Relaxed structures: P21/m Pt6Si5(001) on I4/mmm NbGa3(101)

4 cells of Pt6Si5(001) on 5 of NbGa3(101), with [110] along [1-3-1]; the film is strained by +4.0% and −0.9% in the plane and −0.9% along its normal. The learned potential PET-MAD placed the film on the substrate, for up to three pairs of terminations. DFT then relaxed up to 6 Å on each side of the interface, with the rest of the substrate held and the rest of the film rigid, and the same atoms of each slab alone.

The interface (60 Ga, 20 Nb, 48 Pt and 40 Si atoms), relaxed in r2SCAN+rVV10:
168
Lattice="5.6684 4.738 0 -7.5579 9.476 0 0 0 40.96" pbc="T T F"
Ga -1.885 3.712 6.535
Ga 1.894 3.712 6.535
Ga -3.774 8.45 6.535
Ga 0.005 8.45 6.535
Ga -1.885 13.188 6.535
Ga 0.001 2.054 7.184
Ga -1.888 6.792 7.184
Ga 1.891 6.792 7.184
Ga -3.778 11.53 7.184
Ga 0.001 11.53 7.184
Nb -3.777 4.943 8.145
Nb 0.002 4.943 8.145
Nb 3.781 4.943 8.145
Nb -5.667 9.681 8.145
Nb -1.888 9.681 8.145
Ga -1.888 2.938 9.075
Ga 1.891 2.938 9.075
Ga -3.778 7.676 9.075
Ga 0.001 7.676 9.075
Ga -1.888 12.414 9.075
Ga 0.002 0.954 9.866
Ga -1.888 5.692 9.866
Ga 1.891 5.692 9.866
Ga -3.777 10.43 9.866
Ga 0.001 10.43 9.866
Ga 0 3.715 10.76
Ga 3.779 3.715 10.76
Ga -5.669 8.453 10.76
Ga -1.89 8.453 10.76
Ga 1.889 8.453 10.76
Nb 1.89 1.724 11.629
Nb -3.779 6.462 11.629
Nb 0 6.462 11.629
Nb 3.779 6.462 11.629
Nb -1.889 11.2 11.629
Ga -1.89 4.47 12.496
Ga 1.89 4.47 12.496
Ga -3.779 9.208 12.496
Ga 0 9.208 12.496
Ga -1.889 13.946 12.496
Ga 0 2.478 13.362
Ga -5.668 7.215 13.362
Ga -1.889 7.215 13.362
Ga 1.89 7.215 13.362
Ga -3.779 11.953 13.362
Ga -3.762 5.215 14.236
Ga -5.688 9.979 14.215
Ga -1.892 9.958 14.233
Ga 0.006 5.227 14.251
Ga 3.765 5.233 14.25
Nb -1.914 12.717 15.044
Nb -1.877 3.255 15.107
Nb 1.881 3.254 15.069
Nb -3.787 7.964 15.061
Nb 0.029 7.977 15.108
Ga -3.809 10.717 15.924
Ga 0.043 10.716 15.921
Ga -0.024 1.26 15.976
Ga -1.866 5.966 15.973
Ga 1.886 5.976 16.007
Ga -5.727 8.729 16.732
Ga -1.886 8.664 16.816
Ga 0.037 3.943 16.921
Ga 3.752 3.92 16.863
Ga 1.933 8.685 16.937
Ga -1.853 11.395 17.585
Ga -3.734 6.662 17.723
Ga 1.838 1.923 17.772
Ga -0.015 6.671 17.778
Ga 3.771 6.66 17.769
Nb -3.85 9.405 18.375
Nb -0.028 9.514 18.515
Nb -1.903 14.168 18.529
Nb 1.93 4.743 18.656
Nb -1.806 4.756 18.667
Ga -5.664 7.549 19.127
Ga -3.661 11.895 19.191
Ga -0.104 2.75 19.398
Ga 1.787 7.515 19.43
Ga -1.964 7.653 19.46
Pt 1.466 1.63 20.984
Pt 0.127 8.746 21.018
Pt -2.016 3.186 21.13
Pt -2.997 10.159 21.082
Pt 0.601 4.545 21.226
Si 2.752 5.667 21.202
Pt -2.837 5.839 21.213
Si -3.935 7.994 21.191
Si -7.069 8.953 21.18
Pt 3.868 3.619 21.261
Pt -0.335 11.534 21.427
Si -0.586 6.523 21.452
Si -0.163 2.694 22.627
Si 1.985 8.798 22.681
Si -1.266 9.785 22.75
Si -4.407 11.207 22.693
Si 4.211 4.369 23.474
Si 0.804 5.26 23.548
Si -2.545 6.575 23.497
Pt 3.138 6.624 23.494
Pt -6.687 10.116 23.53
Pt -0.132 7.678 23.559
Si -5.805 7.769 23.551
Pt -3.465 8.927 23.552
Pt -0.172 2.882 25.055
Pt 2.43 4.538 25.137
Pt -1.021 5.651 25.132
Pt 2.131 8.799 25.077
Pt -1.166 9.968 25.107
Pt -4.442 11.177 25.075
Pt -1.948 12.832 25.141
Pt -4.28 6.864 25.158
Si 0.922 0.883 25.991
Si 3.284 6.805 25.991
Si -0.023 7.99 25.991
Si -3.329 9.174 25.991
Si 3.764 3.248 26.813
Si 0.458 4.432 26.813
Si -2.849 5.617 26.813
Si -0.487 11.539 26.813
Pt -0.437 2.232 27.783
Pt 2.628 5.194 27.832
Pt -0.678 6.379 27.832
Pt -3.985 7.563 27.832
Pt 1.925 8.154 27.783
Pt -1.382 9.339 27.783
Pt -4.688 10.523 27.783
Pt -1.623 13.486 27.832
Si 1.729 2.995 28.803
Si -1.578 4.179 28.803
Si 0.784 10.102 28.803
Si -2.522 11.287 28.803
Si 4.571 5.361 29.623
Si 1.264 6.546 29.623
Si -2.043 7.73 29.623
Si -5.349 8.915 29.623
Pt -0.132 2.949 30.485
Pt 2.23 8.871 30.485
Pt -1.077 10.056 30.485
Pt -4.384 11.24 30.485
Pt 2.392 4.548 30.551
Pt -0.915 5.732 30.551
Pt -4.221 6.917 30.551
Pt -1.86 12.839 30.551
Pt 4.694 5.619 32.03
Pt 1.387 6.804 32.03
Pt -1.92 7.988 32.03
Pt -5.226 9.173 32.03
Si 1.317 1.928 32.144
Si -1.989 3.113 32.144
Si 0.373 9.035 32.144
Si -2.934 10.22 32.144
Si 2.435 4.594 32.959
Si -0.871 5.778 32.959
Si -4.178 6.963 32.959
Si -1.816 12.885 32.959
Pt 1.611 2.712 34.318
Pt -1.696 3.897 34.318
Pt 0.666 9.819 34.318
Pt -2.64 11.004 34.318
Si -0.593 1.796 34.354
Si 1.769 7.718 34.354
Si -1.538 8.903 34.354
Si -4.844 10.088 34.354
Pt 4.189 4.314 34.459
Pt 0.883 5.499 34.459
Pt -2.424 6.683 34.459
Pt -5.731 7.868 34.459

The strained slab of P21/m Pt6Si5(001) alone (48 Pt and 40 Si atoms), relaxed in r2SCAN+rVV10:
88
Lattice="5.6684 4.738 0 -7.5579 9.476 0 0 0 26.88" pbc="T T F"
Pt 1.3 1.9 6.811
Pt -1.99 3.09 6.808
Pt 0.356 9.007 6.811
Pt -2.936 10.197 6.808
Si 2.752 5.623 6.896
Si -0.56 6.791 6.906
Si -3.862 7.991 6.896
Si -7.173 9.159 6.906
Pt 3.856 3.523 6.962
Pt 0.566 4.7 6.959
Pt -2.757 5.892 6.962
Pt -0.379 11.807 6.96
Si -0.243 2.832 8.296
Si 2.116 8.748 8.288
Si -1.188 9.939 8.296
Si -4.498 11.117 8.288
Si 4.165 4.341 9.13
Si 0.863 5.529 9.126
Si -2.448 6.71 9.131
Si -5.751 7.897 9.126
Pt 3.153 6.577 9.235
Pt -0.155 7.757 9.235
Pt -3.46 8.945 9.235
Pt -6.767 10.126 9.235
Pt -0.214 2.898 10.694
Pt 2.147 8.822 10.692
Pt -1.159 10.005 10.694
Pt -4.467 11.191 10.692
Pt 2.303 4.489 10.777
Pt -1 5.671 10.777
Pt -4.31 6.857 10.777
Pt -1.946 12.778 10.777
Si 0.912 0.906 11.63
Si 3.273 6.828 11.63
Si -0.033 8.013 11.63
Si -3.34 9.197 11.63
Si 3.754 3.271 12.452
Si 0.447 4.455 12.452
Si -2.859 5.64 12.452
Si -0.497 11.562 12.452
Pt -0.448 2.255 13.421
Pt 1.914 8.177 13.421
Pt -1.392 9.362 13.421
Pt -4.699 10.546 13.421
Pt 2.618 5.217 13.471
Pt -0.689 6.402 13.471
Pt -3.995 7.586 13.471
Pt -1.633 13.509 13.471
Si 1.718 3.018 14.442
Si -1.588 4.202 14.442
Si 0.774 10.125 14.442
Si -2.533 11.309 14.442
Si 4.56 5.384 15.262
Si 1.254 6.569 15.262
Si -2.053 7.753 15.262
Si -5.36 8.938 15.262
Pt -0.143 2.972 16.124
Pt 2.219 8.894 16.124
Pt -1.087 10.079 16.124
Pt -4.394 11.263 16.124
Pt 2.381 4.571 16.19
Pt -0.925 5.755 16.19
Pt -4.232 6.94 16.19
Pt -1.87 12.862 16.19
Pt 4.683 5.642 17.668
Pt 1.377 6.827 17.668
Pt -1.93 8.011 17.668
Pt -5.237 9.196 17.668
Si 1.307 1.951 17.782
Si -2 3.136 17.782
Si 0.362 9.058 17.782
Si -2.944 10.243 17.782
Si 2.425 4.617 18.598
Si -0.882 5.801 18.598
Si -4.188 6.986 18.598
Si -1.826 12.908 18.598
Si -0.603 1.819 19.992
Pt 1.601 2.735 19.957
Pt -1.706 3.92 19.957
Si 1.759 7.742 19.992
Si -1.548 8.926 19.992
Pt 0.656 9.842 19.957
Si -4.855 10.11 19.992
Pt -2.651 11.027 19.957
Pt 4.179 4.337 20.098
Pt 0.872 5.522 20.098
Pt -2.434 6.706 20.098
Pt -5.741 7.891 20.098

The interface (60 Ga, 20 Nb, 48 Pt and 40 Si atoms), relaxed in r2SCAN+rVV10:
168
Lattice="5.6684 4.738 0 -7.5579 9.476 0 0 0 43.2" pbc="T T F"
Ga -1.885 3.712 7.477
Ga 1.894 3.712 7.477
Ga -3.774 8.45 7.477
Ga 0.005 8.45 7.477
Ga -1.885 13.188 7.477
Ga 0.001 2.054 8.127
Ga -1.888 6.792 8.127
Ga 1.891 6.792 8.127
Ga -3.778 11.53 8.127
Ga 0.001 11.53 8.127
Nb -3.777 4.943 9.088
Nb 0.002 4.943 9.088
Nb 3.781 4.943 9.088
Nb -5.667 9.681 9.088
Nb -1.888 9.681 9.088
Ga -1.888 2.938 10.018
Ga 1.891 2.938 10.018
Ga -3.778 7.676 10.018
Ga 0.001 7.676 10.018
Ga -1.888 12.414 10.018
Ga 0.002 0.954 10.809
Ga -1.888 5.692 10.809
Ga 1.891 5.692 10.809
Ga -3.777 10.43 10.809
Ga 0.001 10.43 10.809
Ga 0 3.715 11.702
Ga 3.779 3.715 11.702
Ga -5.669 8.453 11.702
Ga -1.89 8.453 11.702
Ga 1.889 8.453 11.702
Nb 1.89 1.724 12.572
Nb -3.779 6.462 12.572
Nb 0 6.462 12.572
Nb 3.779 6.462 12.572
Nb -1.889 11.2 12.572
Ga -1.89 4.47 13.438
Ga 1.89 4.47 13.438
Ga -3.779 9.208 13.438
Ga 0 9.208 13.438
Ga -1.889 13.946 13.438
Ga 0 2.478 14.305
Ga -5.668 7.215 14.305
Ga -1.889 7.215 14.305
Ga 1.89 7.215 14.305
Ga -3.779 11.953 14.305
Ga -3.805 5.237 15.145
Ga 0.001 5.221 15.17
Ga 3.792 5.223 15.197
Ga -5.66 9.964 15.197
Ga -1.905 9.966 15.195
Nb -1.883 3.224 16.011
Nb 1.921 3.242 16.043
Nb -3.784 7.984 16.012
Nb -0.019 7.973 15.992
Nb -1.889 12.727 16.046
Ga 0.056 1.226 16.934
Ga -1.925 5.966 16.858
Ga 1.897 5.997 16.887
Ga -3.777 10.714 16.939
Ga -0.052 10.727 16.92
Ga 0.043 3.947 17.749
Ga 1.841 8.817 17.664
Ga -5.652 8.621 17.849
Ga -1.908 8.582 17.817
Ga 3.814 3.957 17.895
Ga 3.825 6.639 18.626
Ga -0.064 6.654 18.581
Ga 1.944 1.948 18.736
Ga -3.841 6.677 18.697
Ga -1.951 11.426 18.736
Nb -1.896 4.591 19.35
Nb 1.875 4.837 19.539
Nb -3.755 9.443 19.501
Nb -0.069 9.464 19.461
Nb -7.435 9.476 19.62
Ga 1.806 7.587 19.933
Ga 0.005 2.901 20.297
Ga -1.921 6.959 20.349
Ga -5.779 7.309 20.395
Ga -3.849 12.496 20.477
Si -2.168 3.239 21.812
Pt 4.468 5.805 21.854
Pt -5.282 9.15 21.938
Si -3.259 10.492 21.875
Pt -1.907 8.643 21.969
Si 0.429 8.835 22.011
Pt 1.773 3.824 22.071
Pt 1.475 6.631 22.106
Si 1.073 1.62 22.211
Pt -1.272 5.362 22.291
Pt -4.496 6.317 22.393
Pt -2.173 12.546 22.386
Pt 2.178 8.874 23.933
Pt -4.42 11.367 23.925
Pt -0.263 3.019 23.982
Pt -1.153 10.203 24.03
Si 0.678 5.191 24.072
Si -2.615 6.363 24.092
Si -5.852 7.596 24.083
Si 4.08 4.045 24.229
Pt -0.429 7.324 24.188
Pt -3.654 8.481 24.218
Pt 2.941 6.058 24.3
Pt -6.931 9.7 24.294
Si 1.326 2.066 25.615
Si -1.996 3.165 25.632
Si 0.364 9.111 25.592
Si -2.928 10.303 25.606
Pt 0.25 4.165 26.447
Pt -3.052 5.335 26.404
Si -0.708 6.504 26.402
Si -4.005 7.681 26.415
Pt -3.997 12.427 26.447
Si 2.578 5.267 26.453
Pt -0.643 11.277 26.46
Si -1.636 13.591 26.46
Pt 1.276 1.929 27.997
Pt -2.031 3.114 27.997
Pt 0.331 9.036 27.997
Pt -2.976 10.22 27.997
Pt 4.384 5.003 28.067
Pt 1.078 6.188 28.067
Pt -2.229 7.372 28.067
Pt -5.535 8.557 28.067
Si 0.152 3.923 28.906
Si -3.154 5.108 28.906
Si -0.792 11.03 28.906
Si -4.099 12.215 28.906
Si 2.978 6.296 29.728
Si -0.328 7.481 29.728
Si -3.635 8.665 29.728
Si -6.941 9.85 29.728
Pt 1.511 2.574 30.697
Pt -1.795 3.759 30.697
Pt 4.114 4.35 30.747
Pt 0.808 5.534 30.747
Pt -2.499 6.719 30.747
Pt -5.805 7.903 30.747
Pt 0.567 9.681 30.697
Pt -2.74 10.866 30.697
Si -0.646 1.847 31.738
Si 1.716 7.77 31.738
Si -1.591 8.954 31.738
Si -4.897 10.139 31.738
Si 2.164 4.174 32.611
Si -1.143 5.359 32.611
Si -4.45 6.543 32.611
Si -2.088 12.466 32.611
Pt 1.234 2.019 33.447
Pt -2.072 3.203 33.447
Pt 4.352 5.005 33.371
Pt 1.045 6.19 33.371
Pt -2.262 7.374 33.371
Pt -5.568 8.559 33.371
Pt 0.29 9.126 33.447
Pt -3.017 10.31 33.447
Si -0.384 2.672 35.141
Pt 2.179 4.037 35.147
Pt -1.128 5.222 35.147
Pt -4.435 6.406 35.147
Si 1.977 8.595 35.141
Si -1.329 9.779 35.141
Si -4.636 10.963 35.141
Pt -2.073 12.329 35.147
Si 4.366 4.954 35.747
Si 1.06 6.139 35.747
Si -2.247 7.323 35.747
Si -5.553 8.508 35.747

The strained slab of P21/m Pt6Si5(001) alone (48 Pt and 40 Si atoms), relaxed in r2SCAN+rVV10:
88
Lattice="5.6684 4.738 0 -7.5579 9.476 0 0 0 26.88" pbc="T T F"
Si 1.189 1.842 6.551
Si -2.117 3.026 6.551
Pt 4.665 5.723 6.626
Pt 1.359 6.908 6.626
Pt -1.948 8.092 6.626
Si 0.245 8.949 6.551
Pt -5.255 9.277 6.626
Si -3.062 10.133 6.551
Pt 2.065 4.019 7.052
Pt -1.241 5.203 7.052
Pt -4.548 6.387 7.052
Pt -2.186 12.31 7.052
Pt -0.218 2.99 8.515
Pt 2.144 8.912 8.515
Pt -1.162 10.097 8.515
Pt -4.469 11.281 8.515
Si 3.983 4.018 8.608
Si 0.676 5.202 8.608
Si -2.63 6.387 8.608
Si -5.937 7.571 8.608
Pt 2.905 6.109 8.833
Pt -0.402 7.293 8.833
Pt -3.708 8.478 8.833
Pt -7.015 9.662 8.833
Si 1.322 1.995 10.181
Si -1.985 3.18 10.181
Si 0.377 9.102 10.181
Si -2.93 10.287 10.181
Pt 0.263 4.137 10.983
Pt -3.043 5.322 10.983
Si 2.598 5.285 10.996
Si -0.708 6.47 10.996
Si -4.015 7.654 10.996
Pt -0.681 11.244 10.983
Pt -3.988 12.428 10.983
Si -1.653 13.577 10.996
Pt 1.271 1.91 12.556
Pt -2.035 3.095 12.556
Pt 4.38 4.985 12.625
Pt 1.073 6.169 12.625
Pt -2.233 7.354 12.625
Pt -5.54 8.538 12.625
Pt 0.326 9.017 12.556
Pt -2.98 10.202 12.556
Si 0.148 3.905 13.464
Si -3.159 5.089 13.464
Si -0.797 11.012 13.464
Si -4.103 12.196 13.464
Si 2.974 6.278 14.286
Si -0.333 7.462 14.286
Si -3.639 8.647 14.286
Si -6.946 9.831 14.286
Pt 1.507 2.556 15.255
Pt -1.8 3.74 15.255
Pt 4.11 4.331 15.305
Pt 0.803 5.516 15.305
Pt -2.503 6.7 15.305
Pt -5.81 7.885 15.305
Pt 0.562 9.663 15.255
Pt -2.744 10.847 15.255
Si -0.651 1.829 16.296
Si 1.711 7.751 16.296
Si -1.595 8.936 16.296
Si -4.902 10.12 16.296
Si 2.159 4.155 17.169
Si -1.148 5.34 17.169
Si -4.454 6.524 17.169
Si -2.092 12.447 17.169
Pt 4.347 4.987 17.929
Pt 1.04 6.171 17.929
Pt -2.266 7.356 17.929
Pt -5.573 8.54 17.929
Pt 1.23 2 18.005
Pt -2.077 3.184 18.005
Pt 0.285 9.107 18.005
Pt -3.021 10.291 18.005
Si -0.389 2.653 19.7
Pt 2.174 4.019 19.705
Pt -1.133 5.203 19.705
Pt -4.439 6.388 19.705
Si 1.973 8.576 19.7
Si -1.334 9.76 19.7
Si -4.64 10.945 19.7
Pt -2.077 12.31 19.705
Si 4.362 4.936 20.305
Si 1.055 6.12 20.305
Si -2.251 7.305 20.305
Si -5.558 8.489 20.305

The interface (60 Ga, 20 Nb, 48 Pt and 40 Si atoms), relaxed in r2SCAN+rVV10:
168
Lattice="5.6684 4.738 0 -7.5579 9.476 0 0 0 40.96" pbc="T T F"
Ga -1.885 3.712 6.618
Ga 1.894 3.712 6.618
Ga -3.774 8.45 6.618
Ga 0.005 8.45 6.618
Ga -1.885 13.188 6.618
Ga 0.001 2.054 7.268
Ga -1.888 6.792 7.268
Ga 1.891 6.792 7.268
Ga -3.778 11.53 7.268
Ga 0.001 11.53 7.268
Nb -3.777 4.943 8.229
Nb 0.002 4.943 8.229
Nb 3.781 4.943 8.229
Nb -5.667 9.681 8.229
Nb -1.888 9.681 8.229
Ga -1.888 2.938 9.159
Ga 1.891 2.938 9.159
Ga -3.778 7.676 9.159
Ga 0.001 7.676 9.159
Ga -1.888 12.414 9.159
Ga 0.002 0.954 9.95
Ga -1.888 5.692 9.95
Ga 1.891 5.692 9.95
Ga -3.777 10.43 9.95
Ga 0.001 10.43 9.95
Ga 0 3.715 10.843
Ga 3.779 3.715 10.843
Ga -5.669 8.453 10.843
Ga -1.89 8.453 10.843
Ga 1.889 8.453 10.843
Nb 1.89 1.724 11.713
Nb -3.779 6.462 11.713
Nb 0 6.462 11.713
Nb 3.779 6.462 11.713
Nb -1.889 11.2 11.713
Ga -1.89 4.47 12.579
Ga 1.89 4.47 12.579
Ga -3.779 9.208 12.579
Ga 0 9.208 12.579
Ga -1.889 13.946 12.579
Ga 0 2.478 13.445
Ga -5.668 7.215 13.445
Ga -1.889 7.215 13.445
Ga 1.89 7.215 13.445
Ga -3.779 11.953 13.445
Ga -3.789 5.221 14.309
Ga -0.014 5.217 14.3
Ga 3.791 5.219 14.322
Ga -5.678 9.958 14.324
Ga -1.889 9.962 14.317
Nb -3.785 7.982 15.142
Nb -1.896 3.231 15.179
Nb 1.904 3.228 15.189
Nb -0.004 7.966 15.181
Nb -1.893 12.724 15.167
Ga -1.926 5.973 16.02
Ga 1.88 5.955 16.012
Ga -3.759 10.71 16.032
Ga 0.007 10.736 16.02
Ga 0.013 1.257 16.078
Ga 0.014 4.021 16.884
Ga 1.852 8.645 16.947
Ga 3.79 3.957 16.978
Ga -1.883 8.64 16.95
Ga -5.665 8.717 16.972
Ga -1.876 11.449 17.743
Ga -3.769 6.724 17.753
Ga -0.037 6.659 17.788
Ga 3.675 6.66 17.767
Ga 1.977 1.892 17.854
Nb -1.958 4.696 18.621
Nb -0.03 9.584 18.625
Nb -3.683 9.383 18.666
Nb -1.883 14.165 18.741
Nb 1.9 4.701 18.761
Ga -0.105 2.65 19.186
Ga 1.704 7.398 19.509
Ga -5.643 7.486 19.473
Ga -3.619 12.223 19.485
Ga -1.731 7.365 19.616
Si -3.861 5.235 20.537
Si -0.378 4.776 20.608
Si -1.671 10.285 20.621
Si 1.869 3.2 20.812
Si 3.392 5.629 20.992
Si -3.66 8.142 21.032
Pt -0.098 8.573 21.287
Pt 0.174 1.585 21.384
Pt -2.479 3.385 21.35
Pt -3.923 10.57 21.357
Si -6.822 8.693 21.464
Si -0.05 6.418 22.194
Pt -2.112 7.511 22.853
Pt -1.672 11.378 22.938
Pt 4.555 4.601 22.973
Pt -4.069 5.383 22.977
Pt -4.898 8.332 23.003
Pt 2.284 2.912 23.068
Pt -0.446 4.104 23.063
Pt 2.136 6.041 23.052
Si -0.609 9.341 23.75
Si 2.857 8.23 23.839
Si -3.912 10.507 23.848
Si 0.219 1.953 23.892
Si -0.064 5.817 24.678
Si -3.497 6.945 24.74
Si -1.126 12.895 24.671
Si 3.038 4.507 24.802
Pt -1.278 7.681 25.607
Pt -2.031 10.654 25.643
Pt -0.38 0.537 25.709
Pt 2.253 2.305 25.722
Pt -1.089 3.521 25.691
Pt -4.637 8.868 25.701
Pt 1.322 9.479 25.664
Pt 2.008 6.542 25.751
Si 1.111 4.313 26.688
Si -2.196 5.498 26.688
Si 0.166 11.42 26.688
Si -3.141 12.605 26.688
Si 3.952 6.68 27.508
Si 0.646 7.864 27.508
Si -2.661 9.049 27.508
Si -5.967 10.233 27.508
Pt 2.517 3.024 28.348
Pt -0.79 4.208 28.348
Pt -4.096 5.393 28.348
Pt -1.734 11.315 28.348
Pt 5.076 4.686 28.417
Pt 1.77 5.87 28.417
Pt -1.537 7.055 28.417
Pt -4.843 8.239 28.417
Pt -1.589 2.212 29.998
Si 0.752 3.358 29.973
Si -2.555 4.543 29.973
Pt 0.773 8.134 29.998
Pt -2.534 9.319 29.998
Pt -5.84 10.504 29.998
Si -0.193 10.465 29.973
Si -3.5 11.65 29.973
Si 5.15 4.796 30.793
Si 1.843 5.981 30.793
Si -1.463 7.165 30.793
Si -4.77 8.35 30.793
Pt 1.054 4.168 32.144
Pt -2.253 5.353 32.144
Pt 0.109 11.275 32.144
Pt -3.197 12.46 32.144
Si 2.142 2.078 32.416
Si -1.165 3.262 32.416
Si 1.197 9.185 32.416
Si -2.11 10.369 32.416
Pt 3.62 5.789 32.454
Pt 0.313 6.973 32.454
Pt -2.993 8.158 32.454
Pt -6.3 9.342 32.454
Pt 0.243 2.088 33.966
Pt 2.605 8.011 33.966
Pt -0.702 9.195 33.966
Pt -4.009 10.38 33.966
Pt 2.826 3.773 34.385
Si 5.019 4.644 34.382
Pt -0.481 4.957 34.385
Si 1.712 5.829 34.382
Pt -3.787 6.142 34.385
Si -1.594 7.013 34.382
Si -4.901 8.198 34.382
Pt -1.426 12.064 34.385

The strained slab of P21/m Pt6Si5(001) alone (48 Pt and 40 Si atoms), relaxed in r2SCAN+rVV10:
88
Lattice="5.6684 4.738 0 -7.5579 9.476 0 0 0 26.88" pbc="T T F"
Si 2.239 3.153 6.575
Si -0.474 4.246 6.559
Si 1.559 9.267 6.574
Si -2.519 10.012 6.871
Si 3.285 5.317 6.997
Pt 3.268 7.724 6.954
Pt -4.759 10.393 7.016
Si -3.584 6.793 7.22
Pt 0.238 2.059 7.444
Pt -0.576 8.866 7.433
Si -0.048 6.476 7.517
Si -6.565 9.012 7.728
Pt 4.673 4.712 8.832
Pt 1.866 5.94 8.848
Pt -1.957 7.01 8.918
Pt -4.669 8.206 8.875
Pt -1.695 11.286 8.867
Pt 2.44 3.01 9.023
Pt -0.797 4.26 9.027
Pt -4.193 5.286 9.055
Si -3.889 10.497 9.619
Si 2.686 8.086 9.682
Si -0.7 9.266 9.822
Si 0.264 2.226 9.87
Si -1.09 12.897 10.537
Si -0.161 5.883 10.561
Si 3.101 4.579 10.713
Si -3.544 6.93 10.752
Pt -0.346 0.558 11.575
Pt -1.105 3.53 11.648
Pt 1.95 6.535 11.601
Pt -1.326 7.716 11.618
Pt -4.666 8.924 11.597
Pt -2.041 10.667 11.603
Pt 2.23 2.357 11.656
Pt 1.269 9.454 11.677
Si 1.093 4.338 12.624
Si -2.214 5.522 12.624
Si 0.148 11.445 12.624
Si -3.158 12.629 12.624
Si 3.935 6.704 13.444
Si 0.628 7.889 13.444
Si -2.678 9.073 13.444
Si -5.985 10.258 13.444
Pt 2.499 3.048 14.284
Pt -0.807 4.233 14.284
Pt -4.114 5.417 14.284
Pt -1.752 11.34 14.284
Pt 5.059 4.71 14.353
Pt 1.752 5.895 14.353
Pt -1.554 7.079 14.353
Pt -4.861 8.264 14.353
Pt -1.607 2.237 15.934
Si 0.734 3.383 15.909
Si -2.573 4.567 15.909
Pt 0.755 8.159 15.934
Pt -2.551 9.343 15.934
Pt -5.858 10.528 15.934
Si -0.211 10.49 15.909
Si -3.517 11.674 15.909
Si 5.132 4.82 16.729
Si 1.826 6.005 16.729
Si -1.481 7.189 16.729
Si -4.788 8.374 16.729
Pt 1.036 4.193 18.08
Pt -2.27 5.378 18.08
Pt 0.092 11.3 18.08
Pt -3.215 12.484 18.08
Si 2.124 2.102 18.352
Si -1.183 3.287 18.352
Pt 3.602 5.813 18.39
Pt 0.296 6.998 18.39
Pt -3.011 8.182 18.39
Si 1.179 9.209 18.352
Pt -6.317 9.367 18.39
Si -2.127 10.394 18.352
Pt 0.225 2.112 19.902
Pt 2.587 8.035 19.902
Pt -0.72 9.22 19.902
Pt -4.026 10.404 19.902
Pt 2.808 3.797 20.321
Si 5.001 4.669 20.318
Pt -0.498 4.982 20.321
Si 1.695 5.853 20.318
Pt -3.805 6.166 20.321
Si -1.612 7.038 20.318
Si -4.918 8.222 20.318
Pt -1.443 12.089 20.321
